Relaxed surfaces of BaPdGe2 (Cmcm)

Miller indices refer to the conventional cell with roughly a = 4.5 Å, b = 17.9 Å, c = 4.5 Å. A slab's termination, or an adsorbate's site, needn't be the most stable one. Unless it was free, the lattice is the bulk crystal's, which may come from another functional.

A (111) slab (16 Ba, 32 Ge and 16 Pd atoms), relaxed in r2SCAN:
64
Lattice="9.4679 0 0 2.3669 12.6283 0 0 0 28.413" pbc="T T F"
Ge 4.195 1.558 8.359
Ge 4.698 4.038 8.36
Ba 1.476 3.469 8.729
Ge 10.72 6.859 8.939
Ba 3.291 9.574 8.901
Ge 0.086 0.343 9.061
Pd 2.506 0.047 9.421
Pd 3.59 6.063 9.403
Ba 8.703 11.814 9.672
Ba 7.474 5.545 9.75
Pd 5.976 2.472 9.923
Ge 9.447 8.516 10.109
Pd 6.904 8.832 10.09
Ge 8.35 2.056 10.313
Ge 4.382 4.202 11.029
Ge 4.952 7.456 11.017
Ge 5.574 10.741 10.99
Ge 3.908 1.244 11.111
Ge 10.801 9.808 11.866
Ge 9.651 3.465 11.979
Ba 1.903 6.327 12.24
Ba 0.762 0.057 12.317
Pd 3.815 9.27 12.346
Pd 2.684 2.945 12.448
Pd 5.638 5.59 12.737
Pd 6.85 11.979 12.79
Ba 7.602 8.556 13.069
Ba 6.393 2.271 13.19
Ge 9.386 11.534 13.243
Ge 8.196 5.193 13.264
Ge 4.486 7.382 14.082
Ge 5.039 10.542 14.125
Ge 3.245 1.065 14.288
Ge 3.799 4.225 14.331
Ge 9.557 6.414 15.149
Ge 8.366 0.073 15.17
Ba 1.892 9.336 15.223
Ba 0.682 3.051 15.344
Pd 3.801 12.257 15.623
Pd 2.647 6.017 15.676
Pd 5.601 8.662 15.965
Pd 4.469 2.337 16.067
Ba 7.523 11.55 16.096
Ba 6.381 5.28 16.173
Ge 8.101 8.142 16.434
Ge 6.951 1.799 16.547
Ge 4.376 10.363 17.302
Ge 2.711 0.866 17.423
Ge 3.332 4.151 17.396
Ge 3.903 7.406 17.384
Ge 9.403 9.552 18.1
Pd 1.381 2.775 18.323
Ge 8.306 3.092 18.304
Pd 2.309 9.135 18.49
Ba 10.279 6.062 18.663
Ba 11.416 12.421 18.741
Pd 4.694 5.544 19.01
Pd 5.779 11.56 18.992
Ge 8.199 11.264 19.352
Ba 4.993 2.033 19.512
Ge 7.032 4.748 19.474
Ba 6.808 8.138 19.684
Ge 3.586 7.569 20.053
Ge 4.089 10.049 20.054
